Relaxed structures from a DFT study of these cases:
- pentakis(dimethylamido)tantalum adsorbed on a full inhibitor layer of bis(dimethylamino)dimethylsilane (bound by SiMe2(NMe2)2 → SiC6H17N2* + ½ H2; 1.9 per nm²) on bare Ru(0001)
- the reaction Ta(NMe2)5 → C10H29N5Ta* + H* (by C-H scission; Ta(NMe2)5 = pentakis(dimethylamido)tantalum) at a full inhibitor layer of bis(dimethylamino)dimethylsilane (bound by SiMe2(NMe2)2 → SiC6H17N2* + ½ H2; 1.9 per nm²) on bare Ru(0001)
- the reaction Ta(NMe2)5 → Ta(NMe2)4* + NMe2* (Ta(NMe2)5 = pentakis(dimethylamido)tantalum) at a full inhibitor layer of bis(dimethylamino)dimethylsilane (bound by SiMe2(NMe2)2 → SiC6H17N2* + ½ H2; 1.9 per nm²) on bare Ru(0001)
- the reaction [C6H17N2Si]* + Ta(NMe2)5 → NMe2* + [C6H17N2Si]Ta(NMe2)4* (Ta(NMe2)5 = pentakis(dimethylamido)tantalum) at a full inhibitor layer of bis(dimethylamino)dimethylsilane (bound by SiMe2(NMe2)2 → SiC6H17N2* + ½ H2; 1.9 per nm²) on bare Ru(0001)
- pentakis(dimethylamido)tantalum adsorbed on a full inhibitor layer of bis(dimethylamino)dimethylsilane (bound by SiMe2(NMe2)2 → SiC6H17N2* + ½ H2; 1.9 per nm²), less one molecule per cell, on bare Ru(0001)
- the reaction Ta(NMe2)5 → C10H29N5Ta* + H* (by C-H scission; Ta(NMe2)5 = pentakis(dimethylamido)tantalum) at a full inhibitor layer of bis(dimethylamino)dimethylsilane (bound by SiMe2(NMe2)2 → SiC6H17N2* + ½ H2; 1.9 per nm²), less one molecule per cell, on bare Ru(0001)
- the reaction Ta(NMe2)5 → Ta(NMe2)4* + NMe2* (Ta(NMe2)5 = pentakis(dimethylamido)tantalum) at a full inhibitor layer of bis(dimethylamino)dimethylsilane (bound by SiMe2(NMe2)2 → SiC6H17N2* + ½ H2; 1.9 per nm²), less one molecule per cell, on bare Ru(0001)
- the reaction [C6H17N2Si]* + Ta(NMe2)5 → NMe2* + [C6H17N2Si]Ta(NMe2)4* (Ta(NMe2)5 = pentakis(dimethylamido)tantalum) at a full inhibitor layer of bis(dimethylamino)dimethylsilane (bound by SiMe2(NMe2)2 → SiC6H17N2* + ½ H2; 1.9 per nm²), less one molecule per cell, on bare Ru(0001)

They can include metastable forms and reference structures, such as a clean host or a free molecule. Learned potentials proposed many of the starting structures, and made any amorphous part.

A slab (C28H81N11Ru100Si3Ta), relaxed in r2SCAN+rVV10 with the first 50 atoms held:
224
Lattice="13.485 0 0 -6.7425 11.6784 0 0 0 30" pbc="T T F"
Ru 0 1.557 6
Ru 2.697 1.557 6
Ru 5.394 1.557 6
Ru 8.091 1.557 6
Ru 10.788 1.557 6
Ru -1.349 3.893 6
Ru 1.348 3.893 6
Ru 4.045 3.893 6
Ru 6.742 3.893 6
Ru 9.439 3.893 6
Ru -2.697 6.229 6
Ru 0 6.229 6
Ru 2.697 6.229 6
Ru 5.394 6.229 6
Ru 8.091 6.229 6
Ru -4.046 8.564 6
Ru -1.349 8.564 6
Ru 1.348 8.564 6
Ru 4.045 8.564 6
Ru 6.742 8.564 6
Ru -5.394 10.9 6
Ru -2.697 10.9 6
Ru 0 10.9 6
Ru 2.697 10.9 6
Ru 5.394 10.9 6
Ru 1.348 0.779 8.126
Ru 4.045 0.779 8.126
Ru 6.742 0.779 8.126
Ru 9.439 0.779 8.126
Ru 12.136 0.779 8.126
Ru 0 3.114 8.126
Ru 2.697 3.114 8.126
Ru 5.394 3.114 8.126
Ru 8.091 3.114 8.126
Ru 10.788 3.114 8.126
Ru -1.349 5.45 8.126
Ru 1.348 5.45 8.126
Ru 4.045 5.45 8.126
Ru 6.742 5.45 8.126
Ru 9.439 5.45 8.126
Ru -2.697 7.786 8.126
Ru 0 7.786 8.126
Ru 2.697 7.786 8.126
Ru 5.394 7.786 8.126
Ru 8.091 7.786 8.126
Ru -4.046 10.121 8.126
Ru -1.349 10.121 8.126
Ru 1.348 10.121 8.126
Ru 4.045 10.121 8.126
Ru 6.742 10.121 8.126
Ru 2.69 1.554 10.243
Ru 5.39 1.559 10.243
Ru 8.086 1.562 10.241
Ru 10.803 1.562 10.249
Ru 9.446 3.896 10.246
Ru -2.693 6.228 10.237
Ru 5.395 6.222 10.244
Ru -1.355 8.556 10.247
Ru 1.345 8.562 10.246
Ru 4.043 8.567 10.248
Ru 6.747 8.573 10.246
Ru -5.4 10.908 10.248
Ru -2.696 10.91 10.243
Ru 2.696 10.896 10.244
Ru -0.01 1.561 10.275
Ru -1.337 3.884 10.257
Ru 1.347 3.889 10.253
Ru 4.06 3.895 10.256
Ru 6.737 3.902 10.263
Ru -0.008 6.234 10.258
Ru 2.703 6.223 10.254
Ru 8.094 6.235 10.255
Ru -4.039 8.554 10.262
Ru 0.001 10.903 10.257
Ru 5.395 10.904 10.251
Ru 1.38 0.772 12.287
Ru 4.025 0.791 12.28
Ru 6.743 0.767 12.3
Ru 9.414 0.776 12.271
Ru 2.691 3.09 12.265
Ru 8.107 3.126 12.265
Ru 10.749 3.139 12.337
Ru -1.357 5.495 12.285
Ru 1.339 5.483 12.277
Ru 4.017 5.461 12.344
Ru 9.453 5.485 12.279
Ru 0.035 7.769 12.306
Ru 2.667 7.807 12.301
Ru 5.381 7.825 12.272
Ru 8.088 7.807 12.283
Ru -4.052 10.129 12.325
Ru -1.344 10.111 12.307
Ru 1.359 10.101 12.322
Ru 4.042 10.073 12.285
Ru 6.742 10.105 12.286
Ru 12.114 0.736 12.377
Ru 0.033 3.111 12.39
Ru 5.421 3.087 12.365
Ru 6.763 5.493 12.362
Ru -2.705 7.827 12.416
H 1.329 11.646 13.383
C -2.69 9.235 14.089
H -1.731 9.876 14.177
H -3.532 10.015 14.205
C 10.488 3.181 14.467
C 3.814 5.481 14.495
H 3.414 2.848 14.646
N 5.492 3.033 14.636
H -1.063 4.999 14.568
N 6.746 5.726 14.623
H 5.583 7.516 14.568
N 11.956 0.614 14.661
H 4.269 1.321 14.701
N -0.051 3.153 14.708
H 7.345 7.748 14.717
H 3.872 10.665 14.659
H 9.825 0.559 14.782
H 7.571 2.68 14.823
H 9.576 2.675 14.8
H 10.444 4.206 14.847
H 2.927 4.931 14.818
H 0.68 5.133 14.803
H 3.672 6.509 14.834
H 0.52 0.122 14.86
H 6.568 1.245 14.861
H 1.551 1.781 14.924
H 8.327 4.357 14.864
H 8.803 6.054 14.863
H 6.157 10.436 14.872
C 6.5 7.124 15.03
C 4.272 2.349 15.081
C -0.21 4.562 15.093
Si 5.344 4.746 15.14
C 3.954 11.665 15.107
C 6.629 2.286 15.195
Si 11.919 2.326 15.164
C 8.041 5.342 15.207
H 1.661 9.271 15.229
C 6.292 11.469 15.223
C 1.123 2.643 15.438
H -0.858 7.039 15.449
H 1.869 3.432 15.465
H 3.73 8.649 15.483
H -1.594 11.326 15.459
H -4.966 10.182 15.723
H -2.347 6.151 15.773
Si -2.657 8.591 15.849
C -1.744 7.003 16.09
H 6.409 7.207 16.125
H 4.186 2.326 16.18
H -0.364 4.675 16.174
H 3.939 11.563 16.203
H 6.622 2.309 16.295
H 8.012 5.361 16.303
C 1.469 9.202 16.304
H 6.272 11.477 16.325
H 0.882 2.386 16.478
N -4.253 8.383 16.529
C -1.681 11.168 16.532
C 3.739 8.572 16.577
C -5.086 9.563 16.614
H 7.34 9.281 16.677
H 0.459 9.381 16.669
H 1.654 6.604 16.783
N -1.788 9.764 16.832
H 4.198 0.071 16.9
H 4.036 7.556 16.852
C 5.448 4.703 17.034
H 4.477 9.276 16.976
H -0.781 11.595 17
C 11.84 2.342 17.059
H -1.417 6.839 17.121
N 2.414 8.852 17.131
H 2.556 5.18 17.328
H 10.844 2.013 17.369
H -1.534 3.369 17.42
H 6.371 4.277 17.435
H 5.368 5.722 17.42
H 4.613 4.139 17.458
H -4.86 10.181 17.502
H 9.003 0.153 17.638
H -0.915 1.726 17.588
C 1.815 5.935 17.626
H 9.644 6.627 17.612
H 7.969 7.182 17.702
C 9.015 7.516 17.668
H 0.874 5.398 17.812
C -1.813 9.542 18.261
H 4.668 11.504 18.266
H -1.891 8.479 18.49
H -4.268 8.02 18.63
H -0.889 9.912 18.731
H 1.028 11.139 18.699
C 2.038 11.558 18.681
N 2.229 6.646 18.82
H -2.656 10.055 18.756
H 4.962 6.762 19.091
Ta 2.525 8.616 19.249
N 3.001 10.616 19.22
H 8.769 0.809 19.268
C 4.318 11.214 19.266
H 3.151 4.926 19.645
H 5.044 10.519 19.685
H 6.159 7.86 19.805
H 11.059 0.456 19.869
C 2.387 5.676 19.898
H -0.045 7.064 19.896
C 5.214 7.327 19.986
H 1.448 5.132 20.073
N 4.147 8.247 20.323
N 0.951 8.843 20.43
C -0.076 7.834 20.662
H -1.07 8.297 20.65
H 2.677 6.163 20.83
H 5.391 6.611 20.801
H -0.229 10.422 21.179
H 1.524 10.712 21.212
C 0.752 9.958 21.348
H 0.054 7.363 21.646
C 4.375 8.879 21.61
H 5.355 9.374 21.643
H 3.613 9.631 21.814
H 4.357 8.135 22.418
H 0.775 9.611 22.389

A slab (C18H51N6Ru100Si3), relaxed in r2SCAN+rVV10 with the first 50 atoms held:
178
Lattice="13.485 0 0 -6.7425 11.6784 0 0 0 25" pbc="T T F"
Ru 0 1.557 6
Ru 2.697 1.557 6
Ru 5.394 1.557 6
Ru 8.091 1.557 6
Ru 10.788 1.557 6
Ru -1.349 3.893 6
Ru 1.348 3.893 6
Ru 4.045 3.893 6
Ru 6.742 3.893 6
Ru 9.439 3.893 6
Ru -2.697 6.229 6
Ru 0 6.229 6
Ru 2.697 6.229 6
Ru 5.394 6.229 6
Ru 8.091 6.229 6
Ru -4.046 8.564 6
Ru -1.349 8.564 6
Ru 1.348 8.564 6
Ru 4.045 8.564 6
Ru 6.742 8.564 6
Ru -5.394 10.9 6
Ru -2.697 10.9 6
Ru 0 10.9 6
Ru 2.697 10.9 6
Ru 5.394 10.9 6
Ru 1.348 0.779 8.126
Ru 4.045 0.779 8.126
Ru 6.742 0.779 8.126
Ru 9.439 0.779 8.126
Ru 12.136 0.779 8.126
Ru 0 3.114 8.126
Ru 2.697 3.114 8.126
Ru 5.394 3.114 8.126
Ru 8.091 3.114 8.126
Ru 10.788 3.114 8.126
Ru -1.349 5.45 8.126
Ru 1.348 5.45 8.126
Ru 4.045 5.45 8.126
Ru 6.742 5.45 8.126
Ru 9.439 5.45 8.126
Ru -2.697 7.786 8.126
Ru 0 7.786 8.126
Ru 2.697 7.786 8.126
Ru 5.394 7.786 8.126
Ru 8.091 7.786 8.126
Ru -4.046 10.121 8.126
Ru -1.349 10.121 8.126
Ru 1.348 10.121 8.126
Ru 4.045 10.121 8.126
Ru 6.742 10.121 8.126
Ru 2.691 1.556 10.247
Ru 5.394 1.558 10.245
Ru 8.088 1.562 10.241
Ru 10.8 1.561 10.249
Ru 1.344 3.89 10.25
Ru -2.696 6.229 10.234
Ru 5.398 6.221 10.25
Ru -1.351 8.557 10.244
Ru 1.345 8.565 10.249
Ru 6.747 8.572 10.25
Ru -5.404 10.909 10.245
Ru -2.697 10.912 10.237
Ru 0.007 10.904 10.243
Ru 2.696 10.894 10.242
Ru -0.012 1.563 10.275
Ru -1.34 3.883 10.26
Ru 4.06 3.896 10.261
Ru 6.733 3.903 10.27
Ru 9.445 3.894 10.255
Ru -0.012 6.232 10.26
Ru 2.703 6.224 10.255
Ru 8.093 6.231 10.265
Ru -4.039 8.553 10.26
Ru 4.044 8.564 10.251
Ru 5.393 10.903 10.252
Ru 6.767 0.748 12.275
Ru 1.374 0.771 12.285
Ru 4.019 0.802 12.282
Ru 9.399 0.762 12.264
Ru 2.697 3.085 12.268
Ru 8.106 3.121 12.268
Ru 10.753 3.14 12.348
Ru -1.362 5.498 12.287
Ru 1.334 5.484 12.277
Ru 4.016 5.451 12.341
Ru 9.452 5.487 12.287
Ru 0.038 7.767 12.303
Ru 2.662 7.806 12.297
Ru 5.387 7.82 12.281
Ru 8.091 7.804 12.288
Ru -4.057 10.127 12.319
Ru -1.349 10.13 12.296
Ru 1.358 10.12 12.298
Ru 4.024 10.079 12.281
Ru 6.743 10.108 12.286
Ru 12.107 0.736 12.38
Ru 0.03 3.112 12.394
Ru 5.408 3.07 12.379
Ru 6.762 5.492 12.388
Ru -2.684 7.841 12.413
C -2.655 9.302 14.022
H -1.824 10.123 14.097
H -3.605 9.949 14.18
H 7.714 2.954 14.529
C 10.543 3.226 14.489
C 3.774 5.332 14.479
H 5.358 7.43 14.532
H 9.749 0.603 14.634
N 11.892 0.599 14.643
N 5.604 2.967 14.65
N -0.007 3.102 14.7
H 2.946 4.666 14.736
H -0.944 4.998 14.719
N 6.676 5.742 14.671
H 7.091 7.812 14.744
H 3.761 10.679 14.698
H 4.75 1.05 14.846
H 6.97 1.37 14.752
H 1.49 1.601 14.829
H 0.811 5.048 14.821
H 9.621 2.765 14.852
H 10.545 4.259 14.851
H 3.516 6.309 14.904
H 5.989 10.369 14.876
H -6.321 11.674 14.91
H 3.603 2.38 14.991
C 6.909 2.425 15.045
H 8.415 4.575 15.029
C 6.289 7.126 15.037
C 10.587 0.034 15.058
H 8.662 6.316 15.05
H -0.027 10.221 15.145
Si 11.945 2.311 15.179
C -0.077 4.505 15.159
Si 5.319 4.67 15.172
C 6.167 11.391 15.235
C 4.603 2.059 15.253
C 1.178 2.511 15.343
H 1.99 3.23 15.264
C 7.975 5.513 15.34
H -0.677 7.189 15.413
H -2.194 6.346 15.71
Si -2.455 8.792 15.827
H -4.646 10.532 15.839
C -1.571 7.178 16.045
H 7.074 2.499 16.132
H 6.129 7.224 16.121
H 10.494 0.023 16.154
C -0.181 10.343 16.221
H 4.717 2.009 16.345
H -0.134 4.575 16.254
H 6.109 11.395 16.333
H 1.012 2.311 16.41
H 7.863 5.523 16.431
H 7.56 9.502 16.503
H 0.095 11.375 16.481
N -3.995 8.686 16.603
C -4.885 9.825 16.636
N -1.561 10.084 16.6
H 0.528 9.673 16.737
C 11.907 2.274 17.068
C 5.338 4.616 17.059
H -1.261 7.004 17.08
H 10.927 1.92 17.397
H 4.416 4.151 17.415
H -0.825 1.647 17.55
H -1.467 3.286 17.465
H 6.175 4.063 17.492
H 5.358 5.625 17.478
H -3.678 6.852 17.581
H -4.832 10.371 17.594
H 8.16 7.479 17.683
C -4.265 7.764 17.686
C -1.733 10.266 18.03
H -2.767 10.086 18.318
H -1.475 11.293 18.317
H -1.092 9.593 18.625
H -4.049 8.198 18.677

A slab (C22H64N9Ru100Si2Ta), relaxed in r2SCAN+rVV10 with the first 50 atoms held:
198
Lattice="13.485 0 0 -6.7425 11.6784 0 0 0 30" pbc="T T F"
Ru 0 1.557 6
Ru 2.697 1.557 6
Ru 5.394 1.557 6
Ru 8.091 1.557 6
Ru 10.788 1.557 6
Ru -1.349 3.893 6
Ru 1.348 3.893 6
Ru 4.045 3.893 6
Ru 6.742 3.893 6
Ru 9.439 3.893 6
Ru -2.697 6.229 6
Ru 0 6.229 6
Ru 2.697 6.229 6
Ru 5.394 6.229 6
Ru 8.091 6.229 6
Ru -4.046 8.564 6
Ru -1.349 8.564 6
Ru 1.348 8.564 6
Ru 4.045 8.564 6
Ru 6.742 8.564 6
Ru -5.394 10.9 6
Ru -2.697 10.9 6
Ru 0 10.9 6
Ru 2.697 10.9 6
Ru 5.394 10.9 6
Ru 1.348 0.779 8.126
Ru 4.045 0.779 8.126
Ru 6.742 0.779 8.126
Ru 9.439 0.779 8.126
Ru 12.136 0.779 8.126
Ru 0 3.114 8.126
Ru 2.697 3.114 8.126
Ru 5.394 3.114 8.126
Ru 8.091 3.114 8.126
Ru 10.788 3.114 8.126
Ru -1.349 5.45 8.126
Ru 1.348 5.45 8.126
Ru 4.045 5.45 8.126
Ru 6.742 5.45 8.126
Ru 9.439 5.45 8.126
Ru -2.697 7.786 8.126
Ru 0 7.786 8.126
Ru 2.697 7.786 8.126
Ru 5.394 7.786 8.126
Ru 8.091 7.786 8.126
Ru -4.046 10.121 8.126
Ru -1.349 10.121 8.126
Ru 1.348 10.121 8.126
Ru 4.045 10.121 8.126
Ru 6.742 10.121 8.126
Ru 2.691 1.556 10.249
Ru 8.087 1.559 10.237
Ru -4.042 8.565 10.25
Ru -1.349 8.569 10.242
Ru 1.348 8.564 10.247
Ru 6.746 8.568 10.247
Ru -5.394 10.904 10.239
Ru -0.004 10.898 10.248
Ru 2.694 10.899 10.246
Ru 5.394 10.904 10.245
Ru -0.009 1.56 10.272
Ru 5.394 1.561 10.25
Ru 10.803 1.56 10.253
Ru -1.343 3.885 10.256
Ru 1.343 3.888 10.258
Ru 4.056 3.891 10.26
Ru 6.73 3.901 10.277
Ru 9.445 3.892 10.251
Ru -2.696 6.23 10.257
Ru -0.003 6.23 10.26
Ru 2.701 6.223 10.253
Ru 5.399 6.221 10.252
Ru 8.088 6.227 10.258
Ru 4.043 8.566 10.254
Ru -2.693 10.902 10.253
Ru 6.757 0.74 12.286
Ru 1.391 0.768 12.287
Ru 4.034 0.75 12.294
Ru 9.402 0.757 12.266
Ru 2.681 3.09 12.276
Ru 8.1 3.115 12.271
Ru 10.74 3.111 12.349
Ru -1.367 5.48 12.296
Ru 1.348 5.476 12.276
Ru 4.012 5.461 12.347
Ru 9.449 5.478 12.29
Ru -2.7 7.791 12.303
Ru 0.002 7.79 12.311
Ru 2.679 7.802 12.289
Ru 5.384 7.823 12.276
Ru 8.136 7.82 12.283
Ru -4.049 10.13 12.3
Ru -1.354 10.131 12.301
Ru 1.357 10.133 12.295
Ru 4.027 10.088 12.285
Ru 6.762 10.096 12.281
Ru 12.13 0.727 12.378
Ru 0.013 3.124 12.405
Ru 5.396 3.083 12.383
Ru 6.766 5.489 12.388
C 10.414 2.991 14.483
H -1.388 5.039 14.531
C 3.801 5.513 14.493
H 5.52 7.533 14.521
N 12.096 0.547 14.644
H 7.588 2.768 14.647
H 0.075 8.016 14.576
N 5.489 3.027 14.659
N -0.179 3.279 14.71
N 6.709 5.75 14.673
H 7.273 7.785 14.718
H 4.194 10.456 14.714
H 0.715 0.225 14.757
H 9.982 0.263 14.815
H 4.418 1.217 14.825
H 6.656 1.288 14.835
H 9.544 2.389 14.766
H 2.901 4.992 14.825
H 0.354 5.317 14.777
H 6.471 10.45 14.788
H 3.421 2.67 14.864
H 10.266 3.99 14.903
H 8.774 6.061 14.906
H 3.693 6.542 14.857
C 6.426 7.161 15.024
C 6.706 2.345 15.126
C -0.491 4.683 15.063
H 1.609 8.695 15.124
H -0.632 10.428 15.053
C 4.173 11.473 15.136
C 6.529 11.488 15.148
H 1.414 1.957 15.154
C 4.359 2.246 15.206
Si 11.915 2.253 15.183
H 1.809 3.672 15.187
H 8.261 4.401 15.211
Si 5.304 4.749 15.179
H -2.179 8.889 15.204
C 7.984 5.439 15.347
C 1.049 2.938 15.446
C 0.703 8.188 15.493
H -3.846 8.457 15.58
H -3.343 10.145 15.654
H 0.974 7.205 15.883
C -3.011 9.116 15.871
H 0.856 10.806 15.917
C -0.136 10.343 16.038
H -0.67 4.808 16.141
H 6.282 7.281 16.109
H 6.815 2.406 16.219
H 4.191 11.39 16.232
H 6.553 11.47 16.247
H 4.387 2.216 16.305
H 7.919 5.659 16.421
H 0.895 2.977 16.533
N 0.002 8.969 16.469
H -3.186 6.48 16.833
H -0.712 10.927 16.76
C 11.929 2.177 17.071
C 5.33 4.715 17.067
N -2.651 8.934 17.26
H 10.952 1.848 17.433
H 4.407 4.266 17.441
H 1.682 5.476 17.431
H -0.803 1.506 17.492
H -1.381 3.167 17.501
H 6.169 4.171 17.509
H -2.815 4.879 17.489
H 5.357 5.735 17.461
H 2.625 7.686 17.608
C -3.034 5.924 17.759
H -4.62 8.349 17.791
H -4.269 10.07 17.998
Ta -0.94 8.201 18.088
C -3.836 9.062 18.091
H 0.122 5.113 18.197
C 1.042 5.684 18.306
H 9.501 5.91 18.317
N 0.757 7.094 18.424
N -1.972 6.513 18.545
C 2.011 7.829 18.511
H 1.834 8.899 18.625
H -1.906 10.998 18.758
H -3.603 8.887 19.143
H 1.585 5.304 19.186
H 2.606 7.484 19.369
H -1.587 4.71 19.604
N -0.803 9.439 19.635
C -1.361 10.78 19.675
C -1.786 5.779 19.78
H -0.568 11.531 19.798
H -2.689 5.834 20.406
H -0.949 6.181 20.352
H -2.053 10.892 20.522
H 0.334 8.139 20.83
C -0.12 9.128 20.878
H 0.674 9.86 21.083
H -0.816 9.153 21.728

A slab (C22H64N9Ru100Si2Ta), relaxed in r2SCAN+rVV10 with the first 50 atoms held:
198
Lattice="13.485 0 0 -6.7425 11.6784 0 0 0 30" pbc="T T F"
Ru 0 1.557 6
Ru 2.697 1.557 6
Ru 5.394 1.557 6
Ru 8.091 1.557 6
Ru 10.788 1.557 6
Ru -1.349 3.893 6
Ru 1.348 3.893 6
Ru 4.045 3.893 6
Ru 6.742 3.893 6
Ru 9.439 3.893 6
Ru -2.697 6.229 6
Ru 0 6.229 6
Ru 2.697 6.229 6
Ru 5.394 6.229 6
Ru 8.091 6.229 6
Ru -4.046 8.564 6
Ru -1.349 8.564 6
Ru 1.348 8.564 6
Ru 4.045 8.564 6
Ru 6.742 8.564 6
Ru -5.394 10.9 6
Ru -2.697 10.9 6
Ru 0 10.9 6
Ru 2.697 10.9 6
Ru 5.394 10.9 6
Ru 1.348 0.779 8.126
Ru 4.045 0.779 8.126
Ru 6.742 0.779 8.126
Ru 9.439 0.779 8.126
Ru 12.136 0.779 8.126
Ru 0 3.114 8.126
Ru 2.697 3.114 8.126
Ru 5.394 3.114 8.126
Ru 8.091 3.114 8.126
Ru 10.788 3.114 8.126
Ru -1.349 5.45 8.126
Ru 1.348 5.45 8.126
Ru 4.045 5.45 8.126
Ru 6.742 5.45 8.126
Ru 9.439 5.45 8.126
Ru -2.697 7.786 8.126
Ru 0 7.786 8.126
Ru 2.697 7.786 8.126
Ru 5.394 7.786 8.126
Ru 8.091 7.786 8.126
Ru -4.046 10.121 8.126
Ru -1.349 10.121 8.126
Ru 1.348 10.121 8.126
Ru 4.045 10.121 8.126
Ru 6.742 10.121 8.126
Ru 2.69 1.557 10.25
Ru 8.087 1.557 10.237
Ru -4.044 8.565 10.25
Ru -1.348 8.567 10.238
Ru 1.345 8.566 10.25
Ru 6.745 8.568 10.248
Ru -5.394 10.903 10.241
Ru 2.694 10.898 10.247
Ru 5.393 10.904 10.248
Ru -0.009 1.561 10.271
Ru 5.394 1.559 10.252
Ru 10.802 1.56 10.253
Ru -1.342 3.884 10.254
Ru 1.345 3.888 10.257
Ru 4.057 3.89 10.26
Ru 6.731 3.9 10.274
Ru 9.446 3.892 10.251
Ru -2.697 6.229 10.26
Ru -0.003 6.232 10.254
Ru 2.702 6.223 10.257
Ru 5.398 6.22 10.251
Ru 8.088 6.228 10.258
Ru 4.042 8.567 10.257
Ru -2.694 10.903 10.251
Ru -0.003 10.898 10.253
Ru 4.032 0.749 12.294
Ru 6.758 0.74 12.287
Ru 1.39 0.766 12.288
Ru 9.402 0.758 12.269
Ru 2.683 3.092 12.277
Ru 8.102 3.112 12.27
Ru 10.742 3.113 12.344
Ru -1.361 5.487 12.295
Ru 1.342 5.481 12.277
Ru 4.015 5.458 12.344
Ru 9.448 5.479 12.29
Ru -2.694 7.791 12.306
Ru -0.005 7.791 12.298
Ru 2.667 7.804 12.298
Ru 5.385 7.823 12.279
Ru 8.133 7.821 12.285
Ru -4.051 10.13 12.301
Ru -1.348 10.121 12.298
Ru 1.345 10.124 12.312
Ru 4.028 10.089 12.289
Ru 6.76 10.096 12.283
Ru 12.131 0.731 12.377
Ru 0.016 3.128 12.404
Ru 5.402 3.079 12.381
Ru 6.767 5.487 12.382
C 10.429 3.018 14.473
H -1.352 5.07 14.548
C 3.833 5.504 14.488
N 12.104 0.572 14.644
H 5.583 7.532 14.553
H 7.584 2.687 14.682
N 5.49 3.006 14.659
N -0.161 3.294 14.715
N 6.736 5.723 14.665
H 7.343 7.746 14.719
H 4.194 10.484 14.708
H 0.721 0.243 14.756
H 9.988 0.295 14.813
H 4.374 1.223 14.796
H 6.607 1.233 14.847
H 9.555 2.428 14.767
H 3.412 2.701 14.816
H 2.92 5.011 14.828
H 0.392 5.334 14.781
H 3.756 6.538 14.841
H 6.47 10.472 14.807
H 10.296 4.022 14.885
H 8.81 6.003 14.881
H 1.549 7.862 14.903
C 6.488 7.135 15.037
H 1.437 1.97 15.131
C 6.681 2.289 15.143
H 8.277 4.339 15.122
C -0.455 4.703 15.072
H -1.198 8.978 15.097
H 0.78 10.14 15.087
C 4.178 11.501 15.131
C 4.331 2.253 15.178
Si 11.923 2.28 15.183
H 1.818 3.686 15.232
Si 5.326 4.731 15.179
H -2.942 8.739 15.228
C 6.534 11.514 15.154
C 8.017 5.373 15.307
H -2.278 10.359 15.387
C 1.062 2.937 15.453
C -2.086 9.302 15.64
C 1.767 7.912 15.988
H 6.371 7.245 16.125
H 2.784 8.332 16.078
H 6.77 2.343 16.238
H -0.623 4.828 16.152
C 0.87 10.094 16.189
H 4.194 11.415 16.227
H 4.333 2.219 16.278
H 6.562 11.513 16.253
H 7.972 5.548 16.39
H 1.775 6.894 16.377
H 1.841 10.544 16.447
H 0.895 2.937 16.538
H -2.816 6.786 16.47
H 0.079 10.712 16.616
N 0.8 8.733 16.684
C 11.898 2.227 17.07
C 5.359 4.704 17.064
H -2.857 5.139 17.119
N -1.939 9.098 17.061
H -4.033 8.883 17.319
H 10.926 1.859 17.41
H 4.459 4.215 17.447
H 5.337 5.727 17.449
C -2.883 6.208 17.392
H -0.816 1.606 17.531
H -1.479 3.236 17.475
H 6.224 4.205 17.507
H -3.409 10.513 17.599
C -3.181 9.444 17.733
H 1.861 5.099 17.848
H 9.613 6.388 17.843
Ta -0.503 8.101 18.1
H 0.135 4.91 18.213
N -1.818 6.553 18.308
H 3.007 7.111 18.472
C 1.065 5.347 18.572
H -0.943 11.051 18.624
N 0.929 6.773 18.734
H -3.123 9.236 18.803
C 2.195 7.333 19.181
H -1.9 4.665 19.288
H 2.129 8.417 19.286
H 1.338 4.852 19.518
C -1.921 5.745 19.508
C -0.705 10.731 19.638
N -0.487 9.297 19.684
H -2.869 5.941 20.031
H 0.187 11.277 19.975
H -1.102 5.958 20.195
H 2.488 6.909 20.153
H -1.537 11.024 20.295
C -0.238 8.85 21.043
H -0.024 7.783 21.063
H 0.622 9.379 21.479
H -1.106 9.044 21.688
